Relaxed structures from a DFT study of these cases:
- an O vacancy with added Cl near the interface of amorphous SiO2 on amorphous InGaZnO4 (model 2)
- an O vacancy near the interface of amorphous SiO2 on amorphous InGaZnO4 (model 2)

They can include metastable forms and reference structures, such as a clean host or a free molecule. Learned potentials proposed many of the starting structures, and made any amorphous part.

A periodic cell (ClGa20In20O149Si35Zn20, charge +1), relaxed in r2SCAN:
245
Lattice="11 0 0 0 11 0 0 0 26.7144" pbc="T T T"
In 8.411 5.845 0.102
In 10.992 9.051 0.054
Zn 9.018 1.183 0.223
O 6.984 1.504 0.164
O 3.526 9.071 0.159
Zn 10.724 3.543 0.598
O 7.228 4.009 0.554
O 6.693 6.948 0.736
O 6.785 9.526 0.903
Zn 5.892 0.22 0.973
O 9.735 10.561 0.971
Ga 2.538 10.538 1.093
Zn 2.669 7.585 1.245
O 9.719 7.812 1.27
Zn 2.346 2.557 1.719
O 3.95 6.244 1.682
O 4.222 0.079 1.778
O 9.55 2.433 1.79
O 1.433 9.197 1.809
O 1.021 4.095 2.003
O 9.084 5.347 2.092
O 1.612 0.857 2.152
In 8.481 9.24 2.24
Zn 10.708 6.576 2.334
Zn 10.559 0.731 2.426
In 7.89 3.457 2.566
In 5.713 6.668 2.577
O 1.479 6.85 2.942
O 3.493 3.316 3.002
In 2.819 5.248 3.163
O 6.603 2.008 3.333
O 7.461 7.652 3.438
Ga 4.561 10.264 3.431
O 8.938 10.819 3.516
O 6.748 5.081 3.631
Ga 1.628 8.608 3.622
O 3.537 8.754 3.684
O 6.359 10.192 3.741
In 0.043 3.6 3.759
Ga 8.489 6.007 3.818
Zn 4.821 2.387 3.994
Zn 1.918 0.839 4.236
O 0.152 1.639 4.245
Ga 7.364 0.668 4.385
O 9.14 4.091 4.384
O 4.428 6.253 4.412
O 10.055 6.775 4.412
O 3.861 0.622 4.464
O 0.917 10.021 4.613
Zn 10.084 0.093 5.126
O 1.531 4.645 5.056
Zn 6.878 8.69 5.088
Ga 5.73 5.147 5.306
Ga 3.718 7.714 5.435
O 1.799 7.789 5.534
O 8.619 1.34 5.614
O 4.587 3.631 5.589
O 5.02 9.014 5.948
Ga 2.768 3.599 6.07
In 0.266 6.339 6.058
O 6.655 6.755 6.112
O 8.306 9.573 6.073
O 6.161 0.968 6.21
O 2.363 1.783 6.234
In 9.005 3.247 6.358
O 7.039 4.247 6.395
Ga 1.093 9.48 6.449
In 4.293 0.073 6.477
O 10.966 10.956 6.924
O 3.976 6.679 7.033
O 9.552 5.332 7.087
Zn 7.841 0.398 7.245
Zn 6.117 2.699 7.209
O 10.872 3.01 7.318
Ga 7.736 5.815 7.294
O 2.686 9.887 7.256
Ga 0.882 1.482 7.352
O 10.884 8.313 7.446
Zn 5.563 7.757 7.464
Ga 9.081 8.861 7.531
O 2.806 4.076 7.839
O 8.022 2.282 8.086
O 1.093 6.102 8.146
Ga 2.978 5.887 8.322
O 8.251 7.435 8.37
Zn 10.961 4.521 8.502
O 4.42 0.613 8.562
O 8.4 10.151 8.743
Zn 3.34 2.483 8.83
O 1.65 1.452 9.028
O 5.421 3.052 8.976
O 7.127 5.32 9.04
O 5.439 8.747 9.028
In 3.551 9.707 9.144
Ga 0.675 7.784 9.208
O 2.583 7.762 9.593
Ga 8.595 2.7 9.754
O 4.079 5.673 9.837
Ga 8.69 6.171 9.778
Ga 5.623 4.639 9.877
Zn 9.899 10.595 9.938
O 9.483 4.392 10.017
O 9.955 1.523 10.107
O 0.489 9.502 10.057
In 7.119 8.962 10.181
O 10.415 6.9 10.266
In 5.28 1.315 10.387
Ga 0.678 2.056 10.442
O 1.109 3.869 10.724
O 3.712 2.638 10.816
O 3.513 10.61 11.033
O 7.369 2.129 11.068
Ga 3.638 7.089 11.118
O 7.923 7.137 11.171
O 6.147 10.591 11.276
Zn 10.811 5.098 11.463
O 8.795 9.744 11.458
Ga 2.785 3.953 11.602
O 5.928 4.738 11.72
In 1.584 10.129 11.738
O 5.288 7.806 11.776
O 0.908 1.097 11.954
O 2.928 5.731 12.245
In 9.663 7.964 12.269
In 7.733 0.404 12.353
O 2.744 8.352 12.364
Zn 6.828 3.331 12.628
In 4.532 9.627 12.607
In 6.649 6.426 12.712
O 10.805 6.309 12.887
Zn 1.48 7.122 13.246
O 0.277 9.065 13.3
O 2.656 3.417 13.364
O 6.213 1.738 13.455
O 10.314 2.912 13.634
O 8.109 4.466 13.616
In 1.192 1.895 13.832
O 8.155 7.486 13.82
O 2.158 10.79 13.855
O 8.535 0.171 14.143
O 5.423 10.419 14.226
In 3.454 5.075 14.263
O 5.269 6.247 14.38
Si 9.157 3.594 14.454
Si 0.993 9.909 14.525
Si 5.556 0.941 14.724
O 2.187 6.514 15.109
O 10.942 10.978 15.142
O 4.125 1.587 15.158
Si 8.149 7.863 15.393
Si 9.361 10.65 15.379
O 4.028 8.267 15.633
O 1.676 2.543 15.686
O 8.424 2.825 15.658
Si 5.288 7.26 15.688
O 1.451 8.932 15.713
O 9.184 9.059 15.65
O 6.605 8.159 15.779
Cl 10.595 4.763 15.888
O 6.457 1.117 16.071
Si 3.188 2.448 16.131
Si 2.529 7.8 16.064
O 3.946 4.001 16.158
O 8.541 6.661 16.405
Si 7.872 1.631 16.631
O 8.934 0.428 16.72
O 5.096 6.259 16.942
Si 4.726 4.769 17.422
Si 9.422 5.748 17.356
O 2.5 7.572 17.649
O 3.175 1.978 17.661
O 6.064 4.006 17.821
O 7.793 2.179 18.143
O 8.566 4.694 18.163
O 10.444 6.502 18.311
O 0.74 0.857 18.427
Si 7.416 3.654 18.639
O 3.723 4.815 18.658
Si 2.028 1.832 18.791
Si 2.618 7.986 19.214
O 1.421 3.261 19.256
O 9.884 9.828 19.331
O 3.025 9.524 19.467
Si 10.861 0.125 19.598
Si 10.895 6.689 19.882
O 3.728 7.088 19.942
O 1.208 7.607 19.889
O 2.905 1.152 19.972
Si 3.851 5.499 20.133
O 7.299 3.733 20.228
O 9.93 1.219 20.375
O 0.149 5.215 20.513
Si 2.58 10.675 20.536
O 0.983 10.579 20.644
Si 1.294 4.06 20.665
O 5.303 5.295 20.735
O 9.769 7.544 20.664
Si 9.322 9.1 20.715
O 2.682 4.828 21.013
O 7.725 9.152 21.029
Si 6.462 4.435 21.429
Si 9.391 0.713 21.833
O 1.029 2.941 21.798
O 7.77 0.643 21.944
O 9.848 10.115 21.914
O 3.211 10.556 21.984
O 5.758 3.277 22.29
O 7.359 5.44 22.278
Si 7.246 10.114 22.278
O 5.658 9.953 22.36
O 10.036 1.663 22.959
Si 4.389 10.654 23.059
Si 0.488 2.351 23.198
O 9.643 5.062 23.412
O 8.739 7.458 23.368
O 4.848 1.135 23.491
Si 8.256 5.911 23.538
Si 5.255 2.673 23.676
O 7.856 9.822 23.759
O 1.384 1.27 24.03
O 3.903 3.412 24.229
O 0.515 3.557 24.253
O 0.948 6.076 24.291
Si 8.857 8.707 24.396
O 3.839 9.922 24.375
Si 10.792 4.961 24.516
O 6.432 2.897 24.778
O 3.238 7.353 24.835
O 10.316 9.165 24.829
O 7.564 5.658 24.944
Si 2.054 6.412 25.42
O 5.586 8.38 25.439
Si 3.997 8.682 25.383
Si 1.197 1.294 25.657
Si 3.435 3.563 25.764
O 8.156 8.223 25.806
O 2.714 4.991 25.97
O 10.242 4.963 26.062
O 10.773 1.863 26.183
O 2.365 2.384 26.285
O 1.525 10.832 26.256
Si 6.355 2.966 26.398
Si 6.727 8.296 26.547
O 1.298 7.194 26.614
O 4.744 3.219 26.707

A periodic cell (ClGa20In20O149Si35Zn20, charge -2, net moment 1 μB), relaxed in r2SCAN:
245
Lattice="11 0 0 0 11 0 0 0 26.7144" pbc="T T T"
O 6.979 1.504 0.149
In 8.367 5.886 0.124
In 0.006 9.038 0.077
Zn 8.99 1.153 0.22
O 3.49 9.075 0.157
O 7.191 4.028 0.538
Zn 10.668 3.551 0.623
O 6.652 7.023 0.744
O 6.823 9.627 0.949
O 9.752 10.546 0.969
Ga 2.553 10.549 1.112
Zn 2.663 7.589 1.28
O 9.714 7.778 1.254
Zn 6.074 0.41 1.443
O 3.938 6.234 1.674
O 4.235 0.05 1.81
O 9.49 2.406 1.752
Zn 2.302 2.561 1.759
O 1.43 9.201 1.814
O 0.978 4.075 2.013
O 9.042 5.331 2.085
O 1.601 0.852 2.151
In 8.503 9.207 2.268
Zn 10.538 0.744 2.433
Zn 10.676 6.539 2.367
In 7.856 3.436 2.561
In 5.689 6.665 2.595
O 3.554 3.335 2.913
O 1.465 6.837 2.916
O 6.548 1.858 3.164
In 2.818 5.24 3.179
O 7.459 7.623 3.443
Ga 4.517 10.216 3.458
O 8.909 10.82 3.512
O 6.709 5.038 3.616
Ga 1.596 8.581 3.639
O 3.509 8.706 3.674
O 6.332 10.173 3.722
In 0.043 3.631 3.829
Ga 8.462 5.967 3.845
Zn 4.785 2.348 3.977
O 0.124 1.638 4.215
Zn 1.889 0.829 4.265
Ga 7.331 0.644 4.425
O 9.089 4.069 4.38
O 4.413 6.234 4.415
O 10.048 6.732 4.406
O 3.84 0.598 4.478
O 0.889 10.014 4.606
Zn 10.062 0.093 5.126
O 1.562 4.648 5.054
Zn 6.872 8.659 5.092
Ga 5.712 5.12 5.312
Ga 3.697 7.691 5.449
O 1.784 7.776 5.524
O 8.617 1.373 5.597
O 4.579 3.59 5.558
O 5.015 8.995 5.927
O 8.305 9.57 6.044
Ga 2.771 3.596 6.089
In 0.238 6.322 6.108
O 6.641 6.732 6.093
O 6.178 0.953 6.162
O 2.324 1.789 6.197
In 9.027 3.27 6.402
O 7.016 4.226 6.401
Ga 1.073 9.479 6.448
In 4.306 0.048 6.486
O 10.957 10.969 6.915
O 3.984 6.658 7.031
O 9.526 5.331 7.137
Zn 7.873 0.403 7.249
Zn 6.129 2.671 7.235
O 2.682 9.864 7.235
Ga 7.707 5.801 7.309
Ga 0.877 1.489 7.354
O 10.893 3.039 7.385
O 10.868 8.302 7.41
Zn 5.563 7.753 7.472
Ga 9.055 8.829 7.516
O 2.826 4.072 7.855
O 8.03 2.274 8.083
O 1.103 6.096 8.176
Ga 2.992 5.896 8.347
O 8.159 7.443 8.357
O 4.443 0.598 8.549
Zn 0.066 4.489 8.679
O 8.425 10.146 8.718
Zn 3.385 2.47 8.828
O 1.703 1.408 8.998
O 5.432 3.019 9.002
O 5.423 8.748 9.036
O 7.175 5.256 9.059
In 3.525 9.71 9.149
Ga 0.703 7.801 9.194
O 2.619 7.729 9.585
Ga 8.62 2.697 9.75
O 4.127 5.661 9.832
Ga 8.735 6.154 9.775
Ga 5.657 4.608 9.902
Zn 9.967 10.551 9.883
O 9.982 1.496 10.043
O 0.639 9.569 9.972
O 9.497 4.374 10.115
O 10.327 7.094 10.168
In 7.146 8.922 10.161
In 5.259 1.267 10.442
Ga 0.714 1.994 10.4
O 1.071 3.822 10.701
O 3.677 2.616 10.824
O 7.415 2.125 11.069
Ga 3.695 7.085 11.109
O 3.584 10.631 11.052
O 7.918 7.096 11.166
O 6.218 10.547 11.299
O 8.888 9.725 11.411
Ga 2.759 3.964 11.565
O 5.905 4.695 11.748
In 1.647 10.111 11.743
O 5.336 7.762 11.807
O 0.87 1.048 11.933
Zn 10.608 4.592 11.857
O 2.944 5.731 12.214
In 9.704 7.905 12.187
In 7.854 0.402 12.275
O 2.796 8.352 12.356
Zn 6.873 3.306 12.635
In 4.628 9.606 12.606
O 10.845 6.249 12.737
In 6.716 6.361 12.734
Zn 1.474 7.097 13.167
O 10.273 3.068 13.289
O 2.584 3.447 13.345
O 0.328 8.994 13.319
O 6.196 1.707 13.399
O 8.108 4.548 13.549
In 1.139 1.924 13.767
O 8.214 7.498 13.811
O 2.154 10.811 13.841
O 8.458 0.058 14.132
In 3.443 5.102 14.216
O 5.368 10.423 14.301
Si 9.277 3.777 14.384
O 5.279 6.228 14.392
Si 1.01 9.908 14.509
Si 5.572 0.96 14.704
O 2.196 6.564 15.073
O 10.915 10.975 15.066
O 4.151 1.636 15.157
O 8.547 2.767 15.425
Si 8.195 7.848 15.382
Si 9.347 10.628 15.356
Cl 10.585 4.83 15.555
O 1.631 2.432 15.659
Si 5.325 7.227 15.699
O 4.071 8.239 15.705
O 1.508 9.005 15.748
O 9.204 9.055 15.706
O 6.637 8.134 15.767
O 6.497 1.218 16.031
Si 3.147 2.447 16.09
O 3.85 4.029 16.147
Si 2.54 7.817 16.053
O 8.612 6.654 16.387
Si 7.955 1.715 16.505
O 8.95 0.457 16.678
O 5.18 6.201 16.956
Si 4.675 4.739 17.407
O 3.142 2.024 17.644
O 2.489 7.554 17.644
O 5.917 3.85 17.86
O 7.931 2.323 18.004
Si 8.741 6.423 17.982
O 8.303 4.9 18.275
O 0.728 0.893 18.447
O 10.284 6.575 18.495
Si 7.34 3.672 18.624
O 3.674 4.874 18.646
Si 2.021 1.87 18.787
Si 2.629 7.992 19.192
O 1.431 3.288 19.299
O 3.013 9.544 19.422
O 9.897 9.847 19.393
Si 10.861 0.16 19.621
O 2.919 1.169 19.947
O 3.759 7.128 19.943
O 1.245 7.613 19.911
Si 10.907 6.732 19.982
Si 3.874 5.533 20.118
O 7.213 3.584 20.23
O 9.926 1.259 20.389
Si 2.593 10.691 20.503
O 0.193 5.255 20.604
Si 1.331 4.094 20.703
O 5.342 5.311 20.687
O 0.998 10.618 20.655
Si 9.372 9.147 20.805
O 9.889 7.621 20.88
O 2.732 4.854 21.032
O 7.769 9.187 21.092
Si 6.445 4.39 21.41
O 1.075 2.967 21.834
Si 9.386 0.782 21.855
O 3.258 10.541 21.932
O 7.765 0.685 21.972
O 9.876 10.204 21.972
O 5.669 3.298 22.292
O 7.384 5.361 22.263
Si 7.271 10.149 22.332
O 5.687 9.954 22.412
O 10.017 1.76 22.96
Si 4.384 10.645 23.061
Si 0.491 2.396 23.225
O 9.663 5.138 23.423
O 8.615 7.481 23.379
O 4.815 1.134 23.483
Si 8.229 5.906 23.543
Si 5.213 2.674 23.686
O 7.901 9.883 23.804
O 1.357 1.285 24.038
O 3.86 3.401 24.239
O 0.511 3.6 24.273
O 0.977 6.096 24.299
O 3.78 9.9 24.341
Si 8.837 8.702 24.429
Si 10.797 5.009 24.543
O 6.407 2.893 24.762
O 10.327 9.074 24.831
O 7.544 5.637 24.945
O 3.292 7.338 24.853
Si 2.085 6.42 25.435
Si 3.996 8.705 25.399
O 5.597 8.497 25.462
Si 1.176 1.298 25.675
Si 3.417 3.553 25.786
O 8.13 8.256 25.836
O 2.718 4.991 25.98
O 10.223 4.999 26.073
O 10.746 1.866 26.167
O 2.338 2.389 26.286
O 1.523 10.838 26.259
Si 6.348 2.953 26.393
O 1.318 7.206 26.609
Si 6.713 8.405 26.604
O 4.735 3.201 26.695

A periodic cell (ClGa20In20O149Si35Zn20, charge -1, net moment 2 μB), relaxed in r2SCAN:
245
Lattice="11 0 0 0 11 0 0 0 26.7144" pbc="T T T"
In 8.369 5.873 0.118
In 0.013 9.034 0.092
Zn 9.011 1.153 0.226
O 6.999 1.499 0.152
O 3.502 9.074 0.174
O 7.212 4.014 0.534
Zn 10.676 3.552 0.619
O 6.662 7.007 0.757
O 6.812 9.605 0.961
O 9.753 10.544 0.986
Ga 2.557 10.544 1.12
Zn 2.669 7.582 1.276
O 9.723 7.782 1.279
Zn 6.049 0.386 1.374
Zn 2.319 2.557 1.732
O 3.936 6.225 1.679
O 4.236 0.054 1.821
O 9.511 2.409 1.778
O 1.435 9.197 1.825
O 0.989 4.076 2.015
O 9.046 5.324 2.089
O 1.609 0.855 2.163
In 8.497 9.2 2.271
Zn 10.546 0.728 2.44
Zn 10.681 6.528 2.365
In 7.854 3.424 2.557
In 5.69 6.648 2.595
O 3.547 3.326 2.92
O 1.464 6.83 2.928
O 6.547 1.861 3.184
In 2.809 5.228 3.175
O 7.453 7.611 3.454
Ga 4.519 10.215 3.464
O 8.904 10.802 3.525
O 6.709 5.024 3.616
Ga 1.595 8.574 3.642
O 3.506 8.707 3.692
O 6.326 10.157 3.746
In 0.026 3.602 3.8
Ga 8.459 5.955 3.84
Zn 4.782 2.342 3.979
O 0.122 1.623 4.234
Zn 1.885 0.818 4.267
Ga 7.324 0.632 4.421
O 9.091 4.05 4.382
O 4.407 6.224 4.411
O 10.042 6.717 4.412
O 3.83 0.593 4.483
O 0.883 10.001 4.612
Zn 10.054 0.079 5.135
O 1.534 4.622 5.055
Zn 6.861 8.648 5.102
Ga 5.699 5.104 5.308
Ga 3.691 7.682 5.449
O 1.772 7.761 5.534
O 8.6 1.344 5.607
O 4.555 3.586 5.562
O 5.005 8.982 5.949
Ga 2.749 3.584 6.099
In 0.229 6.307 6.1
O 6.629 6.704 6.09
O 8.281 9.559 6.075
O 6.157 0.942 6.173
O 2.325 1.771 6.236
In 9.014 3.233 6.397
O 7.01 4.197 6.387
In 4.285 0.041 6.488
Ga 1.056 9.46 6.452
O 10.942 10.947 6.922
O 3.967 6.639 7.02
O 9.524 5.29 7.11
Zn 6.119 2.656 7.232
O 2.661 9.861 7.241
Zn 7.843 0.368 7.257
Ga 7.706 5.769 7.293
Ga 0.867 1.456 7.38
O 10.871 2.995 7.389
O 10.842 8.288 7.416
Zn 5.559 7.716 7.471
Ga 9.027 8.813 7.547
O 2.794 4.073 7.863
O 8.019 2.239 8.095
O 1.064 6.071 8.159
Ga 2.959 5.906 8.341
O 8.157 7.39 8.332
O 4.423 0.579 8.549
Zn 0.016 4.471 8.643
Zn 3.336 2.467 8.834
O 8.36 10.107 8.755
O 1.67 1.387 9.039
O 5.389 3.021 8.976
O 7.161 5.22 9.041
O 5.401 8.698 9.039
In 3.525 9.678 9.139
Ga 0.657 7.779 9.189
O 2.57 7.713 9.543
Ga 8.597 2.664 9.767
O 4.13 5.693 9.802
Ga 8.697 6.139 9.768
Ga 5.631 4.605 9.886
O 0.516 9.533 9.997
Zn 9.855 10.538 9.956
O 9.958 1.473 10.117
O 9.479 4.351 10.089
O 10.305 7.042 10.178
In 7.05 8.911 10.245
In 5.25 1.279 10.402
Ga 0.694 1.957 10.462
O 1.063 3.783 10.74
O 3.676 2.6 10.823
O 3.516 10.578 11.026
O 7.352 2.112 11.057
Ga 3.695 7.063 11.101
O 7.884 7.085 11.151
O 6.112 10.571 11.303
O 8.767 9.706 11.476
Ga 2.745 3.912 11.602
O 5.874 4.714 11.726
In 1.591 10.066 11.703
Zn 10.591 4.634 11.799
O 5.309 7.821 11.836
O 0.912 1.036 12.019
O 2.971 5.676 12.214
In 9.679 7.903 12.187
O 2.737 8.262 12.279
In 7.689 0.378 12.356
Zn 6.873 3.34 12.602
O 10.815 6.25 12.747
In 6.691 6.383 12.732
In 4.449 9.63 12.705
Zn 1.468 7.036 13.158
O 10.248 3.182 13.283
O 0.328 8.994 13.298
O 6.187 1.783 13.446
O 2.587 3.406 13.381
O 8.104 4.66 13.436
In 1 2.025 13.804
O 8.193 7.544 13.798
O 2.415 10.526 13.765
O 8.876 0.581 13.921
In 3.467 5.066 14.223
O 5.574 10.432 14.221
Si 9.232 3.913 14.345
O 5.291 6.204 14.39
Si 1.144 9.838 14.459
Si 5.634 0.959 14.737
O 0.144 0.025 14.975
O 2.217 6.519 15.07
O 4.192 1.525 15.246
Si 9.517 10.887 15.186
Si 8.206 8.013 15.34
O 8.394 2.997 15.386
O 9.058 9.369 15.443
Cl 10.547 4.896 15.566
O 1.651 2.38 15.667
Si 5.336 7.195 15.703
O 4.077 8.212 15.684
O 1.491 8.934 15.747
O 6.643 8.104 15.792
O 6.628 1.164 16.021
Si 3.164 2.392 16.11
O 3.863 3.977 16.134
Si 2.551 7.771 16.06
O 8.86 7.006 16.414
O 9.191 0.726 16.523
Si 8.029 1.845 16.461
O 5.176 6.155 16.942
Si 4.656 4.701 17.413
O 2.515 7.529 17.65
O 3.137 2.011 17.67
O 5.866 3.784 17.897
O 8.006 2.432 17.966
O 8.125 5.069 18.042
Si 8.77 6.55 17.965
O 0.735 0.869 18.468
Si 7.349 3.765 18.567
O 3.641 4.874 18.633
O 10.282 6.48 18.564
Si 2.021 1.85 18.817
Si 2.635 7.97 19.202
O 1.429 3.269 19.324
O 3.014 9.523 19.429
O 9.897 9.827 19.414
Si 10.868 0.138 19.644
O 1.249 7.585 19.911
O 2.921 1.146 19.973
Si 10.92 6.698 20.034
O 3.764 7.108 19.957
Si 3.877 5.513 20.113
O 7.336 3.716 20.182
O 9.936 1.24 20.408
Si 2.598 10.663 20.52
O 5.355 5.284 20.647
Si 1.351 4.069 20.733
O 0.219 5.234 20.676
O 1.002 10.587 20.675
Si 9.381 9.128 20.832
O 9.908 7.607 20.917
O 2.76 4.819 21.046
O 7.779 9.164 21.118
Si 6.496 4.425 21.382
Si 9.391 0.767 21.873
O 1.101 2.934 21.855
O 3.26 10.502 21.95
O 7.77 0.671 21.983
O 9.882 10.19 21.997
O 5.763 3.295 22.262
O 7.379 5.426 22.26
Si 7.277 10.136 22.348
O 5.695 9.937 22.428
O 10.02 1.748 22.979
Si 4.397 10.648 23.064
Si 0.495 2.38 23.239
O 4.83 1.15 23.433
O 9.65 5.119 23.434
O 8.656 7.486 23.407
Si 8.234 5.92 23.55
Si 5.258 2.681 23.648
O 7.9 9.881 23.828
O 1.364 1.274 24.054
O 3.909 3.414 24.213
O 0.512 3.591 24.283
O 0.967 6.095 24.303
O 3.813 9.943 24.379
Si 10.793 5 24.544
Si 8.849 8.712 24.452
O 6.439 2.875 24.749
O 3.271 7.369 24.845
O 7.535 5.647 24.947
O 10.333 9.104 24.86
Si 2.084 6.424 25.427
Si 3.999 8.716 25.406
O 5.596 8.469 25.472
Si 1.195 1.298 25.686
Si 3.446 3.559 25.756
O 8.141 8.25 25.857
O 2.742 4.996 25.954
O 10.224 4.995 26.079
O 10.768 1.866 26.193
O 2.364 2.396 26.278
O 1.535 10.84 26.277
Si 6.367 2.947 26.376
O 1.321 7.193 26.619
Si 6.714 8.384 26.609
O 4.756 3.203 26.678

A periodic cell (ClGa20In20O149Si35Zn20, net moment 1 μB), relaxed in r2SCAN:
245
Lattice="11 0 0 0 11 0 0 0 26.7144" pbc="T T T"
O 6.971 1.471 0.148
In 8.359 5.804 0.095
In 10.992 9.041 0.105
Zn 9.008 1.177 0.239
O 3.524 9.077 0.178
O 7.225 3.968 0.544
Zn 10.697 3.55 0.623
O 6.656 6.92 0.749
O 6.782 9.509 0.931
Zn 5.899 0.212 1.024
O 9.727 10.563 0.992
Ga 2.536 10.542 1.122
Zn 2.667 7.585 1.268
O 9.726 7.833 1.335
Zn 2.329 2.561 1.732
O 3.937 6.235 1.69
O 4.218 0.075 1.806
O 9.524 2.425 1.795
O 1.437 9.195 1.83
O 0.998 4.089 2.023
O 9.051 5.34 2.091
O 1.605 0.861 2.171
In 8.472 9.241 2.281
Zn 10.686 6.557 2.369
Zn 10.544 0.736 2.451
In 7.87 3.442 2.587
In 5.692 6.659 2.603
O 1.468 6.841 2.945
O 3.509 3.326 2.973
In 2.808 5.243 3.183
O 6.579 1.988 3.337
O 7.445 7.639 3.453
Ga 4.552 10.254 3.458
O 8.919 10.83 3.538
O 6.727 5.061 3.634
Ga 1.615 8.59 3.646
O 3.526 8.744 3.697
In 0.033 3.605 3.793
Ga 8.465 5.988 3.835
O 6.352 10.186 3.75
Zn 4.796 2.383 4.007
Zn 1.901 0.834 4.268
O 0.137 1.637 4.254
Ga 7.338 0.671 4.43
O 9.121 4.074 4.397
O 4.412 6.244 4.412
O 10.042 6.74 4.425
O 3.846 0.615 4.485
O 0.901 10.014 4.617
Zn 10.065 0.086 5.147
O 1.519 4.639 5.069
Zn 6.869 8.679 5.106
Ga 5.707 5.128 5.319
Ga 3.704 7.705 5.45
O 1.781 7.772 5.538
O 8.618 1.348 5.638
O 4.55 3.627 5.589
O 5.019 9 5.956
Ga 2.745 3.608 6.112
In 0.229 6.325 6.106
O 6.636 6.719 6.096
O 8.299 9.567 6.08
O 6.167 0.95 6.204
O 2.341 1.791 6.246
In 9.023 3.244 6.404
O 7.024 4.211 6.386
In 4.295 0.056 6.492
Ga 1.07 9.472 6.454
O 10.959 10.955 6.927
O 3.974 6.655 7.016
O 9.536 5.302 7.106
Zn 6.134 2.672 7.235
O 2.677 9.87 7.241
Zn 7.853 0.38 7.273
Ga 7.72 5.781 7.291
Ga 0.876 1.469 7.381
O 10.882 3.007 7.391
O 10.85 8.301 7.415
Zn 5.57 7.725 7.472
Ga 9.033 8.824 7.555
O 2.782 4.095 7.876
O 8.024 2.257 8.107
O 1.063 6.085 8.152
Ga 2.961 5.934 8.339
O 8.169 7.395 8.33
O 4.427 0.588 8.556
Zn 0.04 4.472 8.655
Zn 3.336 2.485 8.836
O 8.36 10.111 8.764
O 1.678 1.395 9.039
O 5.385 3.039 8.97
O 7.168 5.228 9.034
O 5.407 8.703 9.039
In 3.536 9.686 9.141
Ga 0.654 7.791 9.189
O 2.567 7.725 9.53
Ga 8.602 2.668 9.779
O 4.143 5.72 9.791
Ga 8.7 6.144 9.769
Ga 5.636 4.622 9.879
O 0.498 9.54 10.001
Zn 9.836 10.547 9.986
O 9.966 1.48 10.116
O 9.485 4.357 10.086
O 10.307 7.047 10.175
In 7.04 8.913 10.261
In 5.264 1.302 10.394
Ga 0.702 1.956 10.465
O 1.069 3.787 10.727
O 3.684 2.604 10.823
O 3.503 10.569 11.025
O 7.346 2.109 11.056
Ga 3.702 7.062 11.106
O 7.882 7.087 11.147
O 6.095 10.585 11.284
O 8.741 9.704 11.487
Ga 2.745 3.906 11.607
O 5.881 4.723 11.713
In 1.582 10.063 11.7
Zn 10.596 4.637 11.796
O 5.313 7.837 11.835
O 0.927 1.04 12.022
O 2.986 5.667 12.211
In 9.673 7.904 12.194
O 2.731 8.249 12.266
In 7.638 0.365 12.394
Zn 6.879 3.35 12.597
O 10.819 6.254 12.736
In 6.692 6.387 12.735
In 4.422 9.63 12.718
Zn 1.472 7.027 13.162
O 10.25 3.199 13.268
O 0.326 8.998 13.28
O 6.167 1.807 13.442
O 2.574 3.403 13.379
O 8.109 4.673 13.409
In 0.978 2.032 13.809
O 8.195 7.54 13.795
O 2.433 10.493 13.757
O 8.911 0.605 13.881
In 3.461 5.053 14.232
O 5.608 10.449 14.18
Si 9.229 3.928 14.331
O 5.284 6.193 14.375
Si 1.147 9.829 14.45
Si 5.629 0.97 14.734
O 0.154 0.026 14.954
O 2.213 6.512 15.062
O 4.179 1.502 15.247
Si 9.522 10.903 15.16
Si 8.203 8.022 15.337
O 8.38 3.005 15.353
O 9.037 9.393 15.405
Cl 10.534 4.909 15.559
O 1.643 2.373 15.664
Si 5.328 7.187 15.691
O 4.071 8.209 15.655
O 1.478 8.92 15.735
O 6.635 8.095 15.775
O 6.633 1.169 16.005
Si 3.154 2.376 16.114
O 3.856 3.96 16.127
Si 2.549 7.765 16.054
Si 8.032 1.86 16.444
O 8.871 7.04 16.42
O 9.2 0.747 16.491
O 5.156 6.147 16.924
Si 4.646 4.692 17.408
O 2.524 7.531 17.642
O 3.126 1.995 17.672
O 8.018 2.453 17.943
O 5.857 3.773 17.884
O 8.088 5.093 18.024
Si 8.763 6.563 17.968
O 0.726 0.857 18.479
Si 7.341 3.773 18.553
O 3.631 4.867 18.625
O 10.27 6.459 18.569
Si 2.014 1.836 18.826
Si 2.633 7.963 19.201
O 1.425 3.258 19.327
O 3.009 9.515 19.436
O 9.89 9.817 19.426
Si 10.862 0.126 19.657
O 1.244 7.571 19.897
O 2.916 1.133 19.981
Si 10.916 6.683 20.034
O 3.761 7.098 19.953
Si 3.871 5.502 20.107
O 7.332 3.707 20.167
O 9.929 1.224 20.428
Si 2.591 10.651 20.529
O 5.351 5.271 20.634
Si 1.35 4.058 20.735
O 0.218 5.223 20.683
O 0.996 10.575 20.686
Si 9.38 9.113 20.843
O 9.909 7.593 20.922
O 2.76 4.807 21.045
O 7.778 9.146 21.133
Si 6.494 4.414 21.367
Si 9.394 0.749 21.894
O 1.104 2.923 21.859
O 7.774 0.651 22.023
O 9.879 10.168 22.016
O 3.248 10.487 21.963
O 7.383 5.417 22.238
O 5.765 3.293 22.264
O 5.69 9.933 22.431
Si 7.275 10.114 22.363
O 10.03 1.73 22.998
Si 4.394 10.644 23.064
Si 0.503 2.368 23.241
O 4.816 1.151 23.433
O 9.64 5.062 23.434
O 8.688 7.443 23.411
Si 8.234 5.884 23.536
Si 5.25 2.679 23.644
O 7.878 9.827 23.849
O 1.373 1.264 24.064
O 3.903 3.416 24.219
O 0.532 3.578 24.292
O 0.94 6.093 24.311
O 3.84 9.946 24.399
Si 10.788 4.975 24.539
Si 8.853 8.671 24.453
O 6.424 2.861 24.757
O 3.234 7.372 24.844
O 7.52 5.605 24.927
O 10.322 9.099 24.878
Si 2.057 6.422 25.433
Si 3.994 8.698 25.401
O 5.585 8.391 25.458
Si 1.192 1.296 25.69
Si 3.435 3.563 25.757
O 8.151 8.166 25.856
O 2.726 4.997 25.962
O 10.222 4.974 26.08
O 10.768 1.868 26.206
O 2.363 2.392 26.293
O 1.521 10.835 26.285
Si 6.349 2.934 26.38
O 1.303 7.19 26.634
Si 6.712 8.279 26.58
O 4.745 3.207 26.691
